Relaxed point defects in NbTa3Si2 (Cmmm)

Each is one defect in a periodic cell, named by the atoms that it adds and removes. Nearby atoms may have rearranged, and its site needn't be the most stable one. Unless it was free, the lattice is the bulk crystal's, which may come from another functional.

One Ta vacancy (Nb8Si16Ta23), relaxed in PBEsol:
47
Lattice="5.0499 8.6805 0 5.0499 -8.6805 0 -5.0499 0 -8.6814" pbc="T T T"
Ta -2.525 0 -7.225
Ta 2.525 0 -7.225
Ta 0 4.34 -7.23
Si 1.231 -6.431 -6.566
Si -1.231 -2.25 -6.566
Si 1.231 -2.25 -6.566
Si 3.819 2.25 -6.566
Si 3.789 -2.161 -6.501
Si -1.261 2.161 -6.501
Si 1.261 2.161 -6.501
Si 1.261 6.519 -6.501
Ta 2.499 -4.34 -5.753
Ta 2.551 4.34 -5.753
Ta 0 -0.054 -5.748
Ta 5.05 0.054 -5.748
Ta 2.517 -7.277 -4.354
Ta 2.517 -1.403 -4.354
Ta 2.533 1.403 -4.354
Ta 2.533 7.277 -4.354
Ta 0 -2.929 -4.338
Ta 5.05 -2.927 -4.328
Ta 0 2.927 -4.328
Ta 5.05 2.929 -4.338
Ta 2.572 -4.34 -2.944
Ta 0 0.013 -2.948
Ta 5.05 -0.013 -2.948
Ta 2.478 4.34 -2.944
Si 3.792 -6.506 -2.151
Si 1.264 -2.176 -2.181
Si 3.792 -2.175 -2.151
Si 6.308 -2.175 -2.151
Si 1.258 2.175 -2.151
Si 3.786 2.176 -2.181
Si 6.314 2.176 -2.181
Si 3.786 6.504 -2.181
Ta 2.525 0 -1.411
Ta 7.575 0 -1.411
Ta 5.05 4.34 -1.419
Ta 5.05 -4.34 -1.279
Nb 5.05 -7.35 -0.017
Nb 2.506 -2.936 -0.005
Nb 7.594 -2.936 -0.005
Nb 5.05 -1.331 -0.017
Nb 5.05 1.429 -0.009
Nb 2.544 2.936 -0.005
Nb 7.556 2.936 -0.005
Nb 5.05 7.251 -0.009

One Nb vacancy (Nb7Si16Ta24), relaxed in PBEsol:
47
Lattice="5.0499 8.6805 0 5.0499 -8.6805 0 -5.0499 0 -8.6814" pbc="T T T"
Ta 0 -4.343 -7.257
Ta -2.506 -0.008 -7.266
Ta 2.506 -0.008 -7.266
Ta 0 4.35 -7.261
Si 1.23 -6.565 -6.586
Si 3.82 2.115 -6.586
Si -1.263 -2.186 -6.518
Si 1.263 -2.186 -6.518
Si 3.792 -2.158 -6.525
Si -1.263 2.181 -6.509
Si 1.263 2.181 -6.509
Si 1.258 6.523 -6.525
Ta 0 -0.004 -5.76
Ta 2.515 -4.358 -5.735
Ta 5.05 -0.024 -5.679
Ta 2.534 4.323 -5.735
Ta 5.05 -2.94 -4.357
Ta 5.05 2.922 -4.389
Ta 2.525 -7.239 -4.341
Ta 0 -2.94 -4.324
Ta 2.525 -1.404 -4.341
Ta 2.525 1.442 -4.341
Ta 0 2.922 -4.293
Ta 2.525 7.276 -4.341
Ta 0 -0.024 -3.003
Ta 2.534 -4.358 -2.946
Ta 5.05 -0.004 -2.921
Ta 2.515 4.323 -2.946
Si 1.258 -2.158 -2.156
Si 3.787 -2.186 -2.164
Si 6.313 -2.186 -2.164
Si 3.787 2.181 -2.173
Si 6.313 2.181 -2.173
Si 3.792 6.523 -2.156
Si 3.82 -6.565 -2.096
Si 1.23 2.115 -2.096
Ta 5.05 -4.343 -1.424
Ta 2.544 -0.008 -1.416
Ta 7.556 -0.008 -1.416
Ta 5.05 4.35 -1.42
Nb 2.482 -2.943 0
Nb 7.618 -2.943 0
Nb 5.05 -1.412 0
Nb 5.05 1.434 0
Nb 2.483 2.909 0
Nb 7.616 2.909 0
Nb 5.05 7.448 0

One Si vacancy (Nb8Si15Ta24), relaxed in PBEsol:
47
Lattice="5.0499 8.6805 0 5.0499 -8.6805 0 -5.0499 0 -8.6814" pbc="T T T"
Nb 0.05 -7.254 -8.623
Nb -2.575 2.914 -8.623
Ta 2.523 -0.002 -7.258
Ta 0.002 4.342 -7.258
Ta 0.035 -4.392 -7.242
Ta -2.56 0.052 -7.242
Si -1.262 -2.17 -6.53
Si 1.263 -2.185 -6.515
Si 3.787 -2.17 -6.5
Si -1.297 2.173 -6.515
Si 1.262 2.17 -6.515
Si 3.822 2.168 -6.515
Si 1.262 6.525 -6.515
Ta 2.487 -4.39 -5.756
Ta 5.088 0.05 -5.756
Ta 0.003 -0.002 -5.749
Ta 2.522 4.342 -5.749
Ta 2.485 -7.253 -4.403
Ta 5.09 2.913 -4.403
Ta -0.003 -2.94 -4.339
Ta 5.054 -2.939 -4.337
Ta 2.521 -1.402 -4.337
Ta 2.523 1.417 -4.339
Ta 0.001 2.924 -4.339
Ta 2.528 7.281 -4.339
Ta 2.528 -4.339 -2.95
Ta 5.047 -0.001 -2.95
Ta 0.004 -0.005 -2.947
Ta 2.521 4.345 -2.947
Si 3.787 -6.528 -2.168
Si 1.263 -2.17 -2.168
Si 3.787 -2.17 -2.17
Si 6.312 -2.17 -2.168
Si 1.262 2.17 -2.154
Si 3.787 2.188 -2.168
Si 6.312 2.17 -2.187
Si 3.787 6.51 -2.168
Ta 5.045 -4.337 -1.407
Ta 2.53 -0.003 -1.407
Ta 7.572 -0.005 -1.411
Ta 5.053 4.346 -1.411
Nb 2.522 -2.94 -0.006
Nb 7.579 -2.946 -0.005
Nb 5.053 -1.401 -0.006
Nb 5.05 1.416 -0.004
Nb 7.574 2.924 -0.004
Nb 5.046 7.286 -0.005
